Relaxed point defects in OsBeSi (Pnma)

Each is one defect in a periodic cell, named by the atoms that it adds and removes. Nearby atoms may have rearranged, and its site needn't be the most stable one. Unless it was free, the lattice is the bulk crystal's, which may come from another functional.

One interstitial H atom (Be8HOs8Si8), relaxed in r2SCAN with the lattice free:
25
Lattice="4.758 -3.9014 -0.0293 0.0077 7.8124 0.0053 -0.0596 -19.526 7.4484" pbc="T T T"
Be 4.108 2.942 0.233
Be 3.964 -1.106 0.287
Os 1.694 -0.983 0.902
Os 1.739 2.897 0.89
Si 3.259 0.948 1.442
Si 3.196 -2.964 1.469
Si 0.867 -2.942 2.291
Si 0.85 0.943 2.257
Os 4.133 -8.808 2.71
Os 4.087 -4.902 2.748
Be 1.751 -8.806 3.418
Be 1.746 -4.915 3.454
Be 2.985 -10.763 3.941
Be 2.994 -6.863 3.956
Os 0.617 -10.764 4.669
Os 0.632 -6.882 4.658
Si 3.919 -16.627 5.113
Si 3.894 -12.721 5.146
Si 1.622 -16.644 5.828
Si 1.531 -12.696 5.935
Os 2.996 -18.584 6.505
Os 2.978 -14.655 6.504
Be 0.569 -14.469 7.115
Be 0.583 -18.601 7.167
H 0.464 -16.074 7.389
